Relaxed crystal structures

MnRu3 (P63/mmc), relaxed in OFR2:
{"group": "P6_3/mmc", "cell": {"a": 5.33, "c": 4.204}, "sites": [["Mn", "2c", "1/3", "2/3", 0.25], ["Ru", "6h", 0.8308, 0.6616, 0.25]]}
